Relaxed point defects in Dy2W3O12 (R-3c)

Each is one defect in a periodic cell, named by the atoms that it adds and removes. Nearby atoms may have rearranged, and its site needn't be the most stable one. Unless it was free, the lattice is the bulk crystal's, which may come from another functional.

One interstitial Cu atom (CuDy8O48W12, charge +1), loosely relaxed in r2SCAN:
69
Lattice="-10.0031 0 0 -5.0016 -8.663 0 -5.0016 -2.8877 17.189" pbc="T T T"
Dy -5.029 -2.929 0.582
O -8.807 -7.109 0.792
O -11.767 -6.207 0.756
O -9.492 -4.087 0.772
O -3.822 -4.416 1.738
O -4.378 -1.14 1.739
O -6.916 -3.196 1.758
W -12.822 -5.834 2.138
W -8.661 -8.233 2.165
W -8.638 -3.402 2.171
O -13.874 -7.231 2.498
O -6.947 -8.467 2.604
O -9.387 -1.844 2.611
O -8.798 -4.522 3.546
O -9.523 -7.559 3.571
O -11.796 -5.47 3.55
Dy -15.032 -8.684 3.716
O -13.155 -8.877 4.926
Dy -10.018 -5.835 4.907
O -5.616 -6.972 5.069
O -10.859 -1.259 5.583
O -11.256 -7.145 6.242
O -8.172 -6.161 6.157
O -10.621 -4.054 6.172
W -12.219 -8.631 6.403
W -6.429 -6.299 6.492
O -6.138 -1.371 6.607
O -5.74 -4.691 6.839
W -11.276 -2.521 6.753
O -3.038 -2.658 6.868
O -13.337 -8.521 7.794
Dy -5.062 -2.823 7.842
O -6.155 -7.392 7.884
O -10.581 -2.156 8.431
O -9.365 -9.815 9.226
O -6.863 -3.008 9.207
Dy -14.949 -8.607 9.338
O -14.093 -4.17 9.369
Cu -10.84 -3.606 9.656
O -16.866 -8.918 10.432
O -14.047 -6.847 10.387
O -13.695 -9.934 10.624
W -8.624 -9.099 10.674
W -13.478 -5.182 10.67
O -11.643 -5.043 10.683
W -7.81 -2.815 10.691
O -9.019 -4.154 10.822
O -9.363 -7.507 11.003
O -8.912 -10.192 12.044
O -6.725 -2.823 12.087
Dy -9.96 -5.732 12.217
O -14.141 -4.587 12.192
O -11.284 -7.036 13.46
O -8.21 -6.045 13.528
O -10.61 -4.051 13.545
Dy -4.971 -2.885 13.532
O -10.769 -9.718 14.509
O -6.131 -4.386 14.702
O -13.112 -3.09 14.699
W -11.464 -8.118 14.882
W -7.208 -5.775 14.993
W -11.372 -3.343 14.997
O -13.179 -8.292 15.315
O -15.598 -10.45 15.365
O -16.25 -7.227 15.359
O -10.593 -7.42 16.259
O -8.275 -5.425 16.364
O -11.172 -4.449 16.367
Dy -15.013 -8.669 16.57

One interstitial Cu atom (CuDy8O48W12, charge +3), loosely relaxed in r2SCAN:
69
Lattice="-10.0031 0 0 -5.0016 -8.663 0 -5.0016 -2.8877 17.189" pbc="T T T"
Dy -5.081 -2.936 0.584
O -11.756 -6.217 0.748
O -8.82 -7.119 0.764
O -9.536 -4.115 0.751
O -3.83 -4.432 1.706
O -6.972 -3.203 1.741
O -4.369 -1.147 1.719
W -8.668 -8.232 2.15
W -12.813 -5.831 2.13
W -8.695 -3.409 2.15
O -13.861 -7.22 2.536
O -6.957 -8.432 2.612
O -9.445 -1.853 2.589
O -9.546 -7.551 3.544
O -11.779 -5.442 3.532
O -8.847 -4.526 3.532
Dy -15.041 -8.694 3.714
O -13.148 -8.932 4.91
Dy -10.014 -5.849 4.919
O -5.608 -7.094 5.233
O -10.822 -1.318 5.596
O -11.282 -7.168 6.21
O -8.173 -6.198 6.184
O -10.588 -4.088 6.262
W -12.226 -8.66 6.384
W -6.457 -6.368 6.602
O -6.128 -1.381 6.612
W -11.175 -2.528 6.822
O -5.743 -4.765 6.93
O -2.923 -2.642 7.078
O -13.358 -8.534 7.78
Dy -5.067 -2.853 7.818
O -6.254 -7.427 8.057
O -10.346 -2.107 8.455
O -9.393 -9.798 9.219
O -6.842 -2.935 9.241
Dy -14.84 -8.531 9.341
O -14.133 -4.074 9.486
Cu -10.907 -2.979 10.109
O -16.723 -9.804 10.414
O -13.879 -6.791 10.379
O -13.588 -9.819 10.703
W -8.513 -9.33 10.672
O -9.237 -3.966 10.67
W -7.829 -2.76 10.691
W -13.518 -5.088 10.777
O -11.721 -4.652 10.9
O -8.851 -7.618 11.041
O -9.106 -10.333 11.985
O -6.846 -2.974 12.135
Dy -9.884 -5.777 12.162
O -14.345 -4.655 12.263
O -11.232 -7.062 13.316
O -8.182 -6.013 13.488
O -10.489 -4.134 13.536
Dy -5.061 -2.94 13.638
O -10.81 -9.707 14.495
O -13.058 -3.139 14.538
W -11.487 -8.086 14.791
O -6.154 -4.419 14.831
W -11.332 -3.383 14.93
W -7.241 -5.817 15.009
O -13.209 -8.236 15.204
O -15.585 -10.477 15.3
O -16.304 -7.286 15.348
O -10.65 -7.365 16.172
O -11.19 -4.439 16.344
O -8.344 -5.506 16.355
Dy -15.001 -8.694 16.516

One interstitial Cu atom (CuDy8O48W12, atomic moments summing to 0.8 μB), loosely relaxed in r2SCAN:
69
Lattice="-10.0031 0 0 -5.0016 -8.663 0 -5.0016 -2.8877 17.189" pbc="T T T"
Dy -5.004 -2.911 0.62
O -9.466 -4.059 0.703
O -8.835 -7.099 0.784
O -11.758 -6.171 0.767
O -3.821 -4.398 1.773
O -6.894 -3.201 1.753
O -4.387 -1.115 1.781
W -8.63 -3.385 2.123
W -8.668 -8.194 2.181
W -12.811 -5.818 2.163
O -13.851 -7.219 2.494
O -9.361 -1.813 2.522
O -6.942 -8.408 2.566
O -8.828 -4.497 3.492
O -9.499 -7.489 3.582
O -11.794 -5.458 3.579
Dy -15.052 -8.717 3.726
O -13.121 -8.906 4.887
O -5.55 -6.942 5.041
Dy -10.014 -5.726 4.984
O -10.972 -1.286 5.324
O -8.123 -6.161 6.117
O -11.257 -7.131 6.223
O -10.395 -3.945 6.198
W -12.205 -8.633 6.374
W -6.381 -6.276 6.459
O -6.114 -1.354 6.626
W -11.259 -2.432 6.695
O -5.709 -4.658 6.787
O -3.053 -2.455 6.927
O -13.342 -8.526 7.747
Dy -4.996 -2.817 7.832
O -6.111 -7.356 7.858
O -10.667 -2.205 8.495
Dy -15 -8.743 9.236
O -6.833 -3.084 9.21
O -9.436 -9.862 9.347
O -14.082 -4.277 9.321
Cu -11.074 -3.636 9.654
O -16.899 -8.876 10.416
O -14.098 -6.943 10.382
O -13.712 -10.005 10.565
W -8.632 -9.114 10.738
W -13.538 -5.277 10.665
O -11.699 -5.121 10.732
W -7.781 -2.854 10.685
O -8.919 -4.228 10.911
O -9.4 -7.535 11.071
O -8.82 -10.195 12.139
O -6.684 -2.746 12.078
Dy -9.986 -5.729 12.21
O -14.234 -4.632 12.163
O -11.285 -7.052 13.495
Dy -4.968 -2.902 13.516
O -8.242 -6.037 13.564
O -10.642 -4.066 13.566
O -10.738 -9.727 14.541
O -6.139 -4.386 14.708
O -13.137 -3.132 14.741
W -11.447 -8.133 14.913
W -7.215 -5.775 15.005
W -11.39 -3.348 15.016
O -15.628 -10.44 15.35
O -13.166 -8.32 15.332
O -16.257 -7.235 15.34
O -10.587 -7.412 16.288
O -8.253 -5.425 16.399
O -11.152 -4.431 16.399
Dy -15.021 -8.669 16.568

One interstitial Cu atom (CuDy8O48W12, charge +2, atomic moments summing to 0.9 μB), loosely relaxed in r2SCAN:
69
Lattice="-10.0031 0 0 -5.0016 -8.663 0 -5.0016 -2.8877 17.189" pbc="T T T"
Dy -5.04 -2.927 0.589
O -8.81 -7.115 0.797
O -11.775 -6.201 0.757
O -9.496 -4.091 0.783
O -3.823 -4.402 1.738
O -4.372 -1.149 1.732
O -6.921 -3.2 1.761
W -12.824 -5.819 2.14
W -8.66 -8.243 2.163
W -8.642 -3.404 2.18
O -13.881 -7.214 2.496
O -6.946 -8.471 2.603
O -9.387 -1.842 2.616
O -9.528 -7.584 3.575
O -11.798 -5.457 3.555
O -8.807 -4.521 3.56
Dy -15.022 -8.67 3.682
O -13.156 -8.87 4.923
Dy -10.02 -5.867 4.875
O -5.634 -6.993 5.094
O -10.814 -1.275 5.604
O -8.182 -6.149 6.17
O -10.623 -4.074 6.197
O -11.288 -7.128 6.257
W -12.238 -8.623 6.404
W -6.443 -6.301 6.505
O -6.143 -1.357 6.608
W -11.255 -2.533 6.747
O -5.737 -4.699 6.866
O -3.012 -2.658 6.854
O -13.376 -8.546 7.79
Dy -5.057 -2.806 7.791
O -6.186 -7.396 7.907
O -10.598 -2.249 8.495
O -9.374 -9.817 9.205
O -6.842 -3.004 9.216
Dy -14.962 -8.552 9.336
O -13.995 -4.119 9.366
Cu -10.739 -3.639 9.748
O -16.861 -8.999 10.419
O -14.053 -6.813 10.382
O -13.64 -9.901 10.601
W -8.632 -9.109 10.656
W -13.481 -5.159 10.682
O -11.625 -5.003 10.712
O -9.144 -4.099 10.717
W -7.813 -2.799 10.672
O -9.335 -7.498 10.983
O -8.962 -10.204 12.013
O -6.777 -2.898 12.085
O -14.173 -4.563 12.176
Dy -9.939 -5.784 12.289
O -11.302 -7.031 13.454
O -8.175 -6.041 13.519
O -10.583 -4.034 13.503
Dy -4.975 -2.867 13.577
O -10.791 -9.714 14.508
O -6.122 -4.373 14.721
O -13.093 -3.089 14.661
W -11.483 -8.114 14.887
W -7.191 -5.772 15.005
W -11.352 -3.339 14.968
O -15.587 -10.449 15.349
O -13.191 -8.288 15.32
O -16.232 -7.218 15.367
O -10.605 -7.419 16.255
O -11.151 -4.453 16.327
O -8.274 -5.437 16.36
Dy -15.018 -8.675 16.592

One interstitial Cu atom (CuDy16O96W24, charge -1), relaxed in r2SCAN:
137
Lattice="-10.0031 -5.7753 8.5945 0 11.5506 8.5945 -10.0031 5.7753 -8.5945" pbc="T T T"
Dy -9.999 5.792 -4.929
O -11.201 4.418 -3.59
O -10.622 7.501 -3.584
O -8.27 5.495 -3.519
O -10.695 1.79 -2.461
O -13.149 8.395 -2.458
O -6.187 7.211 -2.435
W -11.397 8.241 -2.163
W -11.405 3.396 -2.149
W -7.219 5.802 -2.112
O -10.679 9.845 -1.863
O -13.14 3.249 -1.796
O -6.2 4.367 -1.802
O -10.57 4.167 -0.779
O -11.121 7.205 -0.751
O -8.229 6.139 -0.692
Dy -15.006 2.862 -0.621
Dy -5.004 2.901 -0.644
Dy -9.969 11.569 -0.634
O -14.02 1.225 0.483
O -3.848 1.504 0.73
O -16.805 2.593 0.734
O -6.764 2.583 0.746
O -4.379 4.578 0.735
Dy -10.047 5.803 0.681
O -8.824 10.203 0.745
O -14.505 4.547 0.783
O -11.738 11.234 0.759
O -9.398 13.263 0.754
O -4.318 -1.144 1.842
O -8.841 4.311 1.838
O -1.852 5.484 1.85
O -13.828 12.946 1.838
O -6.848 14.175 1.826
O -14.285 -1.084 1.938
O -18.853 4.319 1.855
O -11.875 5.685 1.855
O -9.298 7.559 1.856
W -3.598 0.457 2.145
W -13.566 0.579 2.095
Cu -12.133 2.906 2.101
W -17.829 2.892 2.154
W -7.812 2.891 2.151
W -13.594 5.207 2.174
W -3.596 5.311 2.154
W -8.582 9.155 2.162
W -12.787 11.533 2.164
W -8.586 13.996 2.157
O -11.843 0.109 2.403
O -1.853 0.28 2.448
O -18.862 1.467 2.435
O -14.305 6.865 2.391
O -8.83 1.462 2.455
O -4.312 6.913 2.465
O -6.837 8.975 2.472
O -13.789 10.098 2.47
O -9.304 15.595 2.475
O -14.455 1.281 3.481
Dy -10.041 -0.022 3.616
O -4.38 1.2 3.56
O -16.832 3.184 3.593
O -6.783 3.202 3.569
O -3.848 4.258 3.565
Dy -14.952 8.555 3.625
O -9.369 9.897 3.574
O -11.77 11.863 3.586
O -8.823 12.95 3.579
Dy -4.983 8.675 3.652
O -14.041 4.515 3.769
Dy -15.013 2.918 4.925
Dy -5.01 2.874 4.942
O -8.217 -0.354 4.982
O -6.153 7.294 5.02
O -3.211 8.348 5.024
O -13.189 8.37 5.033
O -15.581 10.303 5.021
Dy -9.998 11.581 4.955
O -11.11 -1.414 5.06
O -10.596 1.619 5.064
O -16.067 7.228 5.06
O -5.607 10.34 5.053
O -6.2 1.412 6.108
O -13.143 2.567 6.108
O -5.672 4.645 6.122
O -11.138 10.091 6.15
O -1.169 10.088 6.139
O -18.124 11.209 6.1
O -8.136 11.275 6.149
O -10.668 -4.06 6.159
O -15.686 4.606 6.286
W -7.213 -0.028 6.409
W -11.406 2.395 6.445
W -6.392 6.242 6.434
W -2.188 8.662 6.444
W -16.366 11.093 6.403
W -11.385 -2.459 6.468
W -16.348 6.243 6.518
W -12.167 8.668 6.453
W -6.393 11.087 6.463
O -15.71 12.732 6.624
O -6.179 -1.437 6.725
O -8.135 6.061 6.749
O -13.136 -2.617 6.764
O -10.676 3.991 6.758
O -18.106 6.129 6.819
O -11.147 7.236 6.756
O -1.161 7.243 6.758
O -5.665 12.682 6.768
O -8.272 0.275 7.812
O -5.602 6.976 7.848
O -10.611 -1.729 7.893
O -11.198 1.368 7.883
Dy -9.995 5.752 7.945
O -15.564 7.027 7.904
O -13.193 8.975 7.87
O -3.227 8.972 7.855
O -6.154 10.04 7.881
O -16.084 10.11 7.863
Dy -9.999 -0.008 9.226
Dy -4.984 8.648 9.242
O -8.814 4.378 9.314
O -11.755 5.472 9.329
O -9.365 7.438 9.322
Dy -14.949 8.786 9.289
O -9.306 1.738 10.422
O -13.804 7.222 10.434
O -6.829 8.334 10.431
W -8.58 3.333 10.736
W -12.79 5.795 10.741
W -8.576 8.169 10.739
O -9.281 9.768 11.049
O -6.842 3.151 11.068
O -13.82 4.372 11.056
O -9.387 4.076 12.137
O -11.757 6.097 12.157
O -8.825 7.124 12.157
Dy -9.974 5.759 13.531
